Relaxed point defects in NdTaO4 (P2/c)

Each is one defect in a periodic cell, named by the atoms that it adds and removes. Nearby atoms may have rearranged, and its site needn't be the most stable one. Unless it was free, the lattice is the bulk crystal's, which may come from another functional.

Ta in place of one Nd atom (Nd11O48Ta13, charge +1, atomic moments summing to 0.8 μB), loosely relaxed in r2SCAN:
72
Lattice="5.8845 -5.6078 -5.3999 5.8845 5.6078 -5.3999 3.9791 0 10.7984" pbc="T T T"
O 10.298 -0.524 -8.792
Ta 8.754 1.746 -6.841
Nd 11.257 -1.359 -6.733
O 9.919 0.516 -6.045
O 7.366 2.474 -5.484
O 9.568 -2.45 -5.378
O 7.24 -3.393 -5.168
O 7.137 -0.55 -4.81
O 12.428 -0.513 -4.85
Nd 5.726 1.338 -4.051
Ta 8.351 3.802 -4.075
Ta 5.726 -4.675 -4.05
Ta 8.311 -1.74 -3.993
Nd 10.99 1.292 -4.049
O 4.319 -0.55 -3.295
O 9.567 -0.532 -3.306
O 4.214 -3.392 -2.934
O 9.342 2.469 -2.71
O 7.013 3.169 -2.738
O 9.408 -3.182 -2.631
O 4.087 2.477 -2.619
O 7.162 -2.252 -2.522
O 6.719 -4.908 -2.328
O 12.179 0.488 -2.082
O 6.823 0.564 -2.096
Ta 8.03 -3.81 -1.364
Ta 8.023 1.774 -1.351
Nd 5.426 -1.294 -1.337
Nd 10.667 -1.313 -1.34
Ta 2.699 1.748 -1.262
O 3.942 0.528 -0.605
O 9.238 0.544 -0.622
O 14.597 0.703 -0.374
O 11.91 2.424 -0.072
O 6.707 -3.182 -0.018
O 3.817 -2.485 -0.022
O 9.047 -2.482 0.02
O 6.68 2.464 -0.045
O 9.04 3.163 0.042
O 6.522 -0.538 0.617
O 11.803 -0.538 0.64
O 1.155 -0.524 0.69
Ta 7.716 -1.783 1.348
Nd 10.35 1.316 1.341
Ta 7.717 3.869 1.348
Ta 12.966 -1.807 1.37
Nd 5.082 1.317 1.354
O 3.63 -0.538 2.055
O 8.912 -0.538 2.076
O 8.89 5.095 2.146
O 8.726 -3.181 2.713
O 6.384 -2.483 2.673
O 11.613 -2.488 2.714
O 8.754 2.466 2.739
O 6.393 3.161 2.651
O 11.748 3.155 2.673
O 6.195 0.544 3.317
O 11.489 0.527 3.299
Nd 4.769 -1.312 4.035
Nd 10.007 -1.294 4.031
Ta 7.41 1.775 4.045
Nd 10.064 4.249 4.028
Ta 7.403 -3.81 4.058
O 3.253 0.486 4.777
O 8.611 0.566 4.789
O 8.265 -2.244 5.211
O 6.091 2.467 5.404
O 8.419 3.173 5.431
O 5.866 -0.531 6.002
Ta 7.122 -1.74 6.688
Nd 4.441 1.292 6.745
O 5.511 0.517 8.741

Nd in place of one Ta atom (Nd25O96Ta23, charge -2), loosely relaxed in r2SCAN:
144
Lattice="-6.5196 0 10.7994 -4.6142 11.2156 -5.3989 -4.6142 -11.2156 -5.3989" pbc="T T T"
O -8.119 -2.458 -8.171
O -8.213 2.986 -8.004
O -8.224 0.428 -7.489
Ta -7.127 -3.835 -6.76
Nd -9.703 -1.312 -6.751
Ta -7.092 1.745 -6.736
O -6.02 -5.102 -6.008
O -11.142 0.516 -5.997
O -5.914 0.479 -5.933
O -5.935 6.124 -5.904
O -6.087 -8.068 -5.358
O -8.443 -3.135 -5.445
O -6.093 -2.452 -5.353
O -8.399 2.432 -5.373
O -6.058 3.145 -5.299
O -6.056 8.765 -5.35
O -8.606 -0.524 -4.786
O -8.595 5.075 -4.803
Ta -7.404 -7.37 -4.05
Nd -4.812 -4.276 -4.1
Nd -4.717 -9.886 -4.028
Nd -10.022 -4.291 -4.049
Ta -7.409 -1.742 -4.038
Nd -10.022 1.318 -4.048
Nd -4.784 1.317 -4.048
Ta -7.401 3.85 -4.029
Nd -4.775 6.937 -4.047
O -6.242 -6.137 -3.267
O -11.438 -0.524 -3.31
O -6.223 -0.52 -3.269
O -6.228 5.095 -3.265
O -6.214 10.698 -3.297
O -3.493 -2.476 -2.773
O -6.411 -8.781 -2.677
O -11.601 -3.135 -2.653
O -8.745 -2.462 -2.748
O -11.645 2.432 -2.724
O -8.731 3.142 -2.717
O -3.491 3.156 -2.739
O -6.38 8.074 -2.654
O -6.401 -3.13 -2.625
O -6.376 2.458 -2.625
O -3.583 -5.153 -2.183
O -8.898 -5.087 -2.11
O -8.901 0.516 -2.1
O -3.661 0.51 -2.098
O -8.904 6.131 -2.109
O -3.71 6.145 -2.105
Ta -7.721 -9.475 -1.363
Ta -2.447 -3.892 -1.372
Nd -5.087 -1.34 -1.35
Ta -12.953 1.745 -1.361
Ta -7.713 7.359 -1.358
Nd -5.08 -6.96 -1.35
Ta -7.718 -3.856 -1.34
Nd -10.341 -1.313 -1.346
Ta -7.709 1.74 -1.334
Ta -2.469 1.743 -1.345
Nd -10.351 4.256 -1.348
Nd -5.093 4.284 -1.345
O -11.72 -5.071 -0.593
O -6.527 -5.084 -0.589
O -11.82 0.428 -0.608
O -6.527 0.498 -0.584
O -1.283 0.518 -0.586
O -6.532 6.129 -0.589
O -9.054 -8.758 -0.072
O -3.79 -3.18 -0.085
O -3.817 2.443 -0.052
O -11.831 2.985 -0.093
O -9.029 8.085 -0.072
O -6.7 -8.073 0.02
O -9.05 -3.142 -0.043
O -9.019 2.433 -0.021
O -6.686 8.754 0.05
O -11.926 -2.458 0.074
O -6.695 -2.468 0.073
O -6.681 3.136 0.058
O -9.203 -6.121 0.566
O -14.468 -0.519 0.591
O -9.216 -0.517 0.599
O -3.973 -0.536 0.584
O -9.189 5.078 0.569
O -3.989 5.076 0.601
Ta -8.03 -7.365 1.332
Nd -10.656 -4.279 1.349
Ta -2.771 -1.756 1.339
Nd -10.714 1.329 1.33
Ta -8.021 9.473 1.341
Nd -5.409 -4.294 1.351
Ta -8.045 -1.756 1.362
Ta -13.282 -1.75 1.351
Nd -5.408 1.308 1.351
Ta -8.026 3.846 1.352
Nd -13.282 4.065 1.351
Nd -10.619 6.939 1.402
O -12.103 -6.122 2.082
O -6.837 -6.14 2.106
O -12.097 -0.519 2.11
O -6.845 -0.536 2.118
O -6.827 5.076 2.1
O -11.83 5.348 2.339
O -9.373 -8.07 2.601
O -4.122 -2.468 2.629
O -4.135 3.135 2.643
O -9.375 -2.45 2.652
O -9.344 3.147 2.66
O -9.338 8.763 2.655
O -7.027 -3.18 2.787
O -12.28 -3.144 2.752
O -6.999 2.443 2.753
O -12.187 2.413 2.903
O -9.517 -10.737 3.235
O -9.496 -5.092 3.207
O -9.535 0.518 3.288
O -4.289 0.498 3.285
O -9.41 6.113 3.309
Nd -10.997 -6.919 4.028
Ta -8.347 1.743 4.047
Nd -5.723 4.284 4.046
Nd -10.963 9.92 4.036
Ta -8.369 -3.893 4.073
Nd -10.987 -1.296 4.065
Nd -5.73 -1.34 4.052
Nd -10.953 4.296 4.074
Ta -8.303 7.38 4.062
O -7.155 0.51 4.799
O -7.234 -5.153 4.885
O -9.763 -8.803 5.198
O -9.697 -3.086 5.311
O -9.67 8.071 5.349
O -9.661 2.434 5.374
O -7.325 3.157 5.44
O -7.323 -2.475 5.474
O -10.12 -5.866 5.763
O -9.851 -0.502 6.005
O -4.592 -0.519 5.97
O -9.846 5.094 6.02
Nd -6.032 1.317 6.749
Ta -8.668 -1.749 6.75
Ta -8.668 3.839 6.75
O -7.485 -0.502 7.495
O -7.675 2.433 8.127
O -7.639 -3.087 8.19

One interstitial O atom (Nd24O97Ta24, charge -2), loosely relaxed in r2SCAN:
145
Lattice="-6.5196 0 10.7994 -4.6142 11.2156 -5.3989 -4.6142 -11.2156 -5.3989" pbc="T T T"
O -8.106 -2.444 -8.149
O -8.09 3.109 -8.128
O -8.27 0.505 -7.484
Ta -7.047 -3.834 -6.738
Nd -9.698 -1.332 -6.731
Ta -7.095 1.754 -6.737
O -5.856 -5.059 -5.992
O -11.134 0.53 -5.997
O -5.877 6.118 -5.964
O -5.912 0.544 -5.95
O -6.049 -8.061 -5.351
O -8.427 -3.157 -5.447
O -6.119 -2.395 -5.421
O -8.417 2.47 -5.44
O -6.063 3.164 -5.354
O -6.045 8.755 -5.275
O -8.582 -0.519 -4.791
O -8.578 5.095 -4.795
Nd -4.536 -4.268 -4.111
Ta -7.374 -1.752 -4.057
Nd -10.014 1.314 -4.051
Nd -4.77 -9.911 -4.037
Ta -7.363 -7.328 -4.042
Nd -10.007 -4.277 -4.047
Nd -4.738 1.312 -4.039
Ta -7.385 3.87 -4.047
Nd -4.762 6.943 -4.028
O -6.17 -6.107 -3.305
O -11.45 -0.531 -3.303
O -6.198 -0.517 -3.283
O -6.194 5.095 -3.282
O -6.213 10.705 -3.267
O -8.712 -2.466 -2.753
O -8.718 3.145 -2.758
O -6.36 -8.739 -2.652
O -11.617 -3.159 -2.653
O -6.344 -3.161 -2.694
O -3.464 -2.47 -2.711
O -11.622 2.45 -2.669
O -6.362 2.471 -2.65
O -3.471 3.161 -2.749
O -6.374 8.073 -2.616
O -8.872 -5.089 -2.111
O -3.61 -5.093 -2.077
O -8.889 0.526 -2.107
O -3.665 0.542 -2.069
O -8.858 6.109 -2.127
O -3.635 6.14 -2.092
Ta -7.697 -9.444 -1.357
Nd -5.067 -6.899 -1.357
Ta -7.673 -3.848 -1.376
Nd -10.323 -1.338 -1.355
Nd -5.065 -1.333 -1.355
Ta -12.955 1.728 -1.371
Ta -7.699 1.761 -1.358
Nd -10.335 4.305 -1.362
Ta -2.432 -3.834 -1.319
Ta -2.462 1.766 -1.344
Nd -5.072 4.307 -1.343
Ta -7.721 7.356 -1.327
O -11.766 -5.075 -0.585
O -6.505 -5.086 -0.598
O -11.755 0.506 -0.627
O -6.505 0.536 -0.607
O -1.284 0.529 -0.584
O -6.523 6.124 -0.578
O -9.045 -8.756 -0.056
O -9.024 -3.155 -0.073
O -9.028 2.468 -0.053
O -6.689 -8.063 0.033
O -3.786 -3.146 -0.019
O -11.94 -2.453 0.036
O -6.677 -2.466 0.028
O -3.79 2.482 -0.049
O -11.936 3.122 0.026
O -6.687 3.17 0.04
O -9.055 8.06 -0.036
O -6.693 8.752 0.059
O -9.218 -6.127 0.611
O -14.491 -0.523 0.599
O -9.217 -0.527 0.584
O -3.965 -0.519 0.604
O -9.22 5.101 0.591
O -3.95 5.102 0.595
Ta -8.029 -7.375 1.341
Ta -13.288 -1.758 1.33
Nd -10.631 1.319 1.309
Nd -5.4 1.346 1.336
Ta -8.025 3.888 1.339
Nd -10.813 6.932 1.334
Ta -8.045 9.457 1.348
Nd -10.612 -4.267 1.391
Nd -5.436 -4.275 1.381
Ta -8.021 -1.777 1.356
Ta -2.78 -1.753 1.374
Ta -13.264 3.78 1.357
O -12.117 -0.483 2.033
O -6.818 -6.157 2.059
O -12.081 -6.117 2.112
O -6.835 -0.494 2.06
O -12.066 4.992 2.108
O -6.834 5.11 2.108
O -9.361 -8.081 2.65
O -9.389 -2.456 2.591
O -9.354 3.176 2.641
O -12.282 -3.134 2.714
O -7.048 -3.121 2.733
O -4.111 -2.478 2.659
O -6.995 2.501 2.737
O -4.092 3.181 2.656
O -9.345 8.776 2.67
O -12.257 2.408 2.751
O -9.524 -10.712 3.261
O -9.506 0.562 3.26
O -4.262 0.55 3.26
O -9.55 6.135 3.286
O -9.552 -5.071 3.395
Nd -10.957 -6.938 4.042
Nd -5.708 -1.293 3.985
Nd -10.987 -1.193 4.004
Ta -8.33 1.794 4.032
Nd -5.711 4.313 4.05
Ta -8.354 7.355 4.039
Nd -10.995 9.914 4.035
Nd -10.965 4.293 4.062
Ta -8.39 -3.812 4.216
O -6.984 -5.049 4.635
O -7.107 0.592 4.745
O -9.969 -2.846 5.083
O -9.666 -8.828 5.349
O -7.35 -2.211 5.255
O -9.674 2.483 5.343
O -7.323 3.177 5.448
O -9.676 8.063 5.353
O -9.909 -6.276 6.025
O -9.846 -0.478 6.042
O -4.589 -0.515 5.967
O -9.841 5.104 6.002
O -8.525 -4.003 6.313
Ta -8.682 -1.851 6.678
Nd -6.068 1.28 6.736
Ta -8.653 3.872 6.751
O -7.476 -0.568 7.452
O -7.645 2.46 8.144
O -7.546 -3.053 8.36
